Relaxed point defects in K2Zn2Se3 (C2/c)

Each is one defect in a periodic cell, named by the atoms that it adds and removes. Nearby atoms may have rearranged, and its site needn't be the most stable one. Unless it was free, the lattice is the bulk crystal's, which may come from another functional.

One Se vacancy (K24Se35Zn24), relaxed in r2SCAN+rVV10:
83
Lattice="0 -14.4558 0 11.0581 7.2279 -6.1834 13.1814 14.4558 6.418" pbc="T T T"
Se 12.529 -2.08 -5.3
K 10.262 -6.314 -4.604
K 10.283 4.138 -4.622
Zn 13.716 6.06 -4.301
Zn 13.061 -4.142 -3.882
Se 7.04 -6.192 -3.622
Se 15.133 0.991 -3.563
Se 7.898 -1.894 -3.549
K 8.08 1.255 -3.521
Se 15.937 5.312 -3.507
K 16.167 8.436 -3.476
Se 7.306 4.242 -3.446
Se 15.47 11.412 -3.334
K 11.042 -1.432 -2.461
Se 11.186 1.804 -2.543
Se 11.995 6.204 -2.537
Zn 5.297 -6.173 -1.829
Zn 13.405 1.097 -1.792
Zn 5.69 3.889 -1.583
Zn 12.389 8.866 -1.642
K 8.815 -4.198 -1.525
Zn 3.792 -3.352 -1.466
K 8.783 6.286 -1.498
K 16.871 3.042 -1.427
Zn 11.862 3.924 -1.444
Zn 14.038 11.177 -1.427
K 16.921 13.55 -1.431
Zn 19.974 11.153 -1.344
Zn 4.147 1.108 -1.131
Zn 20.364 15.541 -1.081
Se 5.454 -8.342 -0.475
K 6.567 -1.31 -0.382
Se 13.641 -1.079 -0.409
Se 6.385 1.836 -0.425
K 14.526 5.989 -0.362
Se 5.851 -4.304 -0.338
Se 13.906 2.964 -0.268
Se 21.708 6.147 -0.336
Se 14.494 9.111 -0.31
Se 22.56 16.299 -0.286
Se 21.991 10.173 -0.163
K 22.727 13.161 -0.206
Se 2.172 -3.067 0.38
Se 10.65 8.381 0.436
K 1.436 -6.083 0.484
K 9.533 1.28 0.529
Se 10.28 4.271 0.45
Se 18.364 11.503 0.537
Se 9.711 -1.873 0.573
K 17.62 8.505 0.583
Se 2.417 1.05 0.685
Se 17.76 5.346 0.66
Se 18.632 15.5 0.727
Zn 3.734 -8.484 1.349
Zn 11.899 -1.104 1.399
Zn 19.966 6.099 1.445
Zn 4.222 -3.983 1.528
K 7.35 -6.325 1.597
Zn 12.316 3.312 1.614
K 7.319 4.153 1.625
Zn 10.404 -3.958 1.697
K 15.381 0.918 1.715
Zn 20.372 10.518 1.694
Zn 18.45 3.287 1.825
K 15.42 11.407 1.775
Zn 10.826 6.193 1.876
Zn 18.864 13.344 2.093
Se 12.164 1.061 2.72
Se 12.981 5.374 2.776
K 13.162 8.515 2.808
Se 12.431 11.491 2.89
Se 8.791 -4.286 3.574
K 16.125 5.916 3.643
K 8.019 -1.304 3.667
Se 8.228 1.852 3.707
Se 16.833 2.927 3.697
Se 9.093 6.176 3.717
Se 16.295 9.047 3.778
Se 17.135 13.381 3.895
Zn 10.419 1.078 4.501
Zn 10.819 11.129 4.739
K 13.928 3.072 4.94
K 13.908 13.518 4.895
